Relaxed structures: R-3m Bi(01-12) on P42/mnm SnO2(110)

2 cells of Bi(01-12) on 2 of SnO2(110), with [2-201] along [001]; the film is strained by +3.5% and −4.0% in the plane and +0.5% along its normal. The learned potential PET-MAD placed the film on the substrate, for up to three pairs of terminations. DFT then relaxed up to 6 Å on each side of the interface, with the rest of the substrate held and the rest of the film rigid, and the same atoms of each slab alone.

The interface (Bi16O48Sn24), relaxed in r2SCAN+rVV10:
88
Lattice="6.4097 0 0 0 6.7203 0 0 0 44.8" pbc="T T F"
O 3.204 0 6.788
O 6.409 0 6.788
O 1.602 2.111 7.961
O 4.807 2.111 7.961
O 1.602 4.6 7.959
O 4.806 4.6 7.959
Sn 1.602 6.716 7.953
Sn 4.807 6.716 7.953
Sn 3.204 3.356 8.224
Sn 6.409 3.356 8.224
O 0.001 6.716 9.401
O 3.206 6.716 9.401
O -0.001 3.359 10.217
O 3.204 3.359 10.217
Sn 0 6.718 11.447
Sn 3.205 6.718 11.447
O 1.603 1.313 11.494
O 4.807 1.313 11.494
Sn 1.602 3.358 11.537
Sn 4.807 3.358 11.537
O 1.602 5.403 11.495
O 4.807 5.403 11.495
O 0 3.36 12.793
O 3.205 3.36 12.793
O 0 0 13.541
O 3.205 0 13.541
Sn 1.602 0 14.847
Sn 4.807 0 14.847
O 1.602 2.054 14.847
O 4.807 2.054 14.847
Sn 0 3.36 14.847
Sn 3.205 3.36 14.847
O 1.602 4.666 14.847
O 4.807 4.666 14.847
O 0 0 16.154
O 3.205 0 16.154
O 0 3.36 16.902
O 3.205 3.36 16.902
Sn 0 0 18.208
Sn 3.205 0 18.208
O 1.602 1.306 18.208
O 4.807 1.306 18.208
Sn 1.602 3.36 18.208
Sn 4.807 3.36 18.208
O 1.602 5.414 18.208
O 4.807 5.414 18.208
O 0 3.36 19.514
O 3.205 3.36 19.514
O 0 0 20.262
O 3.205 0 20.262
Sn 3.206 3.359 21.549
O 1.602 2.053 21.564
O 4.809 2.053 21.564
Sn 0.001 3.359 21.552
O 1.602 4.666 21.565
O 4.809 4.666 21.565
Sn 1.599 6.72 21.567
Sn 4.812 6.72 21.567
O 0.001 -0.001 22.899
O 3.205 6.719 22.873
O 0.001 3.354 23.598
O 3.206 3.357 23.589
Sn 1.607 3.356 24.889
Sn 4.805 3.356 24.89
O 4.797 5.406 24.946
Sn 3.207 6.716 24.911
O 1.616 1.306 24.959
O 4.797 1.306 24.953
O 1.617 5.407 24.952
Sn 0.002 6.717 24.97
O 3.205 3.329 26.188
O 0.001 3.388 26.192
Bi 6.4 0.045 28.086
Bi 3.224 6.554 28.14
Bi 0.006 3.055 28.394
Bi 3.192 3.542 28.418
Bi 3.207 0.124 31.375
Bi 0.057 6.486 31.531
Bi 3.303 3.104 31.676
Bi 0.016 3.512 31.681
Bi 0.106 3.098 34.834
Bi 3.311 6.458 34.834
Bi 0.005 0.045 34.909
Bi 3.21 3.406 34.909
Bi 3.228 0.018 37.883
Bi 0.023 3.378 37.883
Bi 3.318 3.017 38
Bi 0.113 6.377 38

The strained slab of R-3m Bi(01-12) alone (Bi16), relaxed in r2SCAN+rVV10:
16
Lattice="6.4097 0 0 0 6.7203 0 0 0 23.04" pbc="T T F"
Bi 0.111 3.049 6.712
Bi 3.302 6.404 6.713
Bi 0.035 0.068 6.824
Bi 3.232 3.422 6.823
Bi 3.251 0.034 9.791
Bi 0.04 3.395 9.79
Bi 3.318 3.049 9.896
Bi 0.11 6.409 9.897
Bi 0.131 3.033 13.208
Bi 3.336 6.393 13.208
Bi 3.234 3.34 13.283
Bi 0.029 6.7 13.283
Bi 0.047 3.312 16.257
Bi 3.252 6.673 16.257
Bi 3.342 2.951 16.374
Bi 0.137 6.311 16.374
